Relaxed structures from a DFT study of the aqueous equilibrium [InF3(H2O)3] + F⁻ ⇌ [InF4(H2O)2]⁻ + H2O

They can include metastable forms and fragments. Learned potentials proposed many of the starting structures.

A dissolved species (4 F, 4 H, 1 In and 2 O atoms, charge -1, singlet), relaxed in B3LYP-D4 in a continuum of water:
11
pbc="F F F"
In -0.331 0.223 0.854
F 0.108 1.809 2.115
F -1.682 -0.731 2.104
F -1.762 1.241 -0.238
F 1.285 -0.937 1.422
O 1.16 1.126 -0.683
O -0.668 -1.46 -0.712
H -0.86 -1.124 -1.604
H 1.891 0.526 -0.91
H 0.75 1.363 -1.532
H 0.11 -2.034 -0.815

A dissolved species (4 F, 2 H, 1 In and 1 O atoms, charge -1, singlet), relaxed in B3LYP-D4 in a continuum of water:
8
pbc="F F F"
In -0.022 -0.337 -0.698
F 0.643 -2.052 0.18
F 0.032 -1.082 -2.62
F 1.332 1.151 -1.04
F -2.006 0.128 -0.761
O -0.175 0.43 1.469
H 0.677 0.41 1.938
H -0.481 1.351 1.531

A dissolved species (4 F, 4 H, 1 In and 2 O atoms, charge -1, singlet), relaxed in B3LYP-D4 in a continuum of water:
11
pbc="F F F"
In 0.744 0.014 0.576
F 1.04 0.884 2.435
F -0.095 -1.727 1.309
F 1.125 1.74 -0.501
F 2.654 -0.763 0.359
O 0.216 -0.878 -1.509
O -1.449 0.78 0.619
H 0.204 -0.196 -2.202
H -0.664 -1.291 -1.543
H -2.102 0.061 0.574
H -1.673 1.376 -0.116

A dissolved species (4 F, 2 H, 1 In and 1 O atoms, charge -1, singlet), relaxed in B3LYP-D4 in a continuum of water:
8
pbc="F F F"
In 0.138 0.568 0.508
F 1.604 0.96 -0.857
F 0.182 -1.021 1.787
F -1.659 1.486 0.219
F 0.839 1.92 1.897
O -0.556 -0.986 -1.052
H 0.054 -1.038 -1.808
H -0.601 -1.89 -0.694

A dissolved species (4 F, 4 H, 1 In and 2 O atoms, charge -1, singlet), relaxed in B3LYP-D4 in a continuum of water:
11
pbc="F F F"
In -0.616 -0.422 0.006
F -2.3 -0.425 -1.207
F -1.251 1.122 1.227
F -1.231 -1.95 1.267
F 0.519 -1.627 -1.233
O 0.296 1.303 -1.252
O 1.362 -0.22 1.206
H -0.211 2.13 -1.179
H 0.334 1.108 -2.203
H 1.217 0.023 2.136
H 1.881 -1.041 1.233

A dissolved species (4 F, 4 H, 1 In and 2 O atoms, charge -1, singlet), relaxed in B3LYP-D4 in a continuum of water:
11
pbc="F F F"
In -0.697 -0.224 -0.151
F -1.59 -2.095 -0.083
F -2.376 0.812 -0.793
F -0.961 0.193 1.857
F 0.124 -0.463 -2.035
O 1.312 -1.146 0.559
O 0.529 1.744 -0.146
H 1.254 -1.576 1.429
H 1.654 -1.829 -0.043
H 0.151 2.429 0.43
H 0.599 2.156 -1.024

A dissolved species with 12 outer waters (4 F, 28 H, 1 In and 14 O atoms, charge -1, singlet), relaxed in B3LYP-D4 in a continuum of water:
47
pbc="F F F"
In 0.487 0.596 1.031
F 1.058 2.214 2.207
F -0.596 -0.316 2.587
F -1.26 1.629 0.429
F 2.173 -0.533 1.645
O 1.712 1.39 -0.642
O -0.131 -1.028 -0.355
H -0.309 -0.709 -1.28
H 2.261 0.667 -1.062
H 1.196 1.803 -1.384
H 0.603 -1.697 -0.407
O 0.249 2.459 -2.653
H -0.292 3.112 -2.137
H 0.717 2.961 -3.337
O 1.024 4.614 0.984
H 1.054 3.745 1.446
H 0.295 4.512 0.34
O 0.366 -4.539 1.126
H -0.061 -5.115 0.475
H -0.353 -3.932 1.447
O -3.032 0.316 -1.099
H -2.428 0.08 -1.832
H -2.445 0.823 -0.492
O 3.27 -0.571 -1.62
H 2.8 -1.392 -1.381
H 3.922 -0.461 -0.887
O -0.793 -0.068 -2.781
H -0.414 0.839 -2.872
H -0.557 -0.548 -3.588
O -3.304 0.023 2.76
H -3.557 -0.598 2.047
H -2.324 -0.016 2.747
O -1.082 3.917 -0.825
H -1.254 3.088 -0.309
H -1.941 4.349 -0.94
O -1.503 -2.823 2.092
H -1.095 -1.956 2.311
H -2.242 -2.58 1.492
O -3.604 -1.766 0.55
H -3.417 -1.067 -0.131
H -4.437 -2.182 0.285
O 1.982 -2.668 -0.041
H 1.472 -3.414 0.365
H 2.187 -2.057 0.7
O 4.632 -0.089 0.731
H 3.757 -0.239 1.165
H 5.215 -0.774 1.091

A dissolved species with 12 outer waters (4 F, 30 H, 1 In and 15 O atoms, charge -1, singlet), relaxed in B3LYP-D4 in a continuum of water:
50
pbc="F F F"
In 0.149 -0.468 -0.29
F -1.812 -1.162 0
F 0.263 -0.267 1.864
F 2.073 0.212 -0.785
F 1.099 -2.298 0.407
O 0.322 -1.893 -2.122
O -0.669 0.606 -2.197
O -0.413 1.773 0.24
H 0.416 -2.84 -1.879
H -0.397 -1.859 -2.805
H -0.012 1.303 -2.439
H -1.523 1.065 -2.01
H -0.688 1.87 1.174
H 0.268 2.472 0.074
O 1.509 3.662 -0.233
H 1.445 4.534 0.183
H 2.255 3.183 0.221
O -3.468 0.702 0.924
H -2.907 -0.064 0.645
H -4.332 0.325 1.147
O 2.073 1.157 3.146
H 1.57 1.865 3.574
H 1.392 0.605 2.683
O -1.683 -1.989 -3.97
H -1.596 -1.286 -4.631
H -2.416 -1.691 -3.37
O -3.512 -1.225 -2.108
H -3.612 -0.257 -2.196
H -2.908 -1.307 -1.336
O 3.324 1.965 0.823
H 2.946 1.74 1.706
H 2.95 1.271 0.233
O -1.541 1.439 2.838
H -0.93 0.691 2.647
H -2.344 1.221 2.318
O 1.564 2.158 -2.61
H 1.511 2.9 -1.974
H 1.929 1.435 -2.055
O 3.021 -2.008 2.164
H 2.296 -2.115 1.493
H 3.628 -2.744 1.999
O 0.623 -4.443 -0.978
H 0.878 -3.755 -0.312
H 1.448 -4.893 -1.21
O -3.198 1.575 -1.694
H -3.499 2.47 -1.91
H -3.384 1.444 -0.734
O 1.917 -2.047 4.691
H 2.311 -2.068 3.786
H 1.666 -2.965 4.87
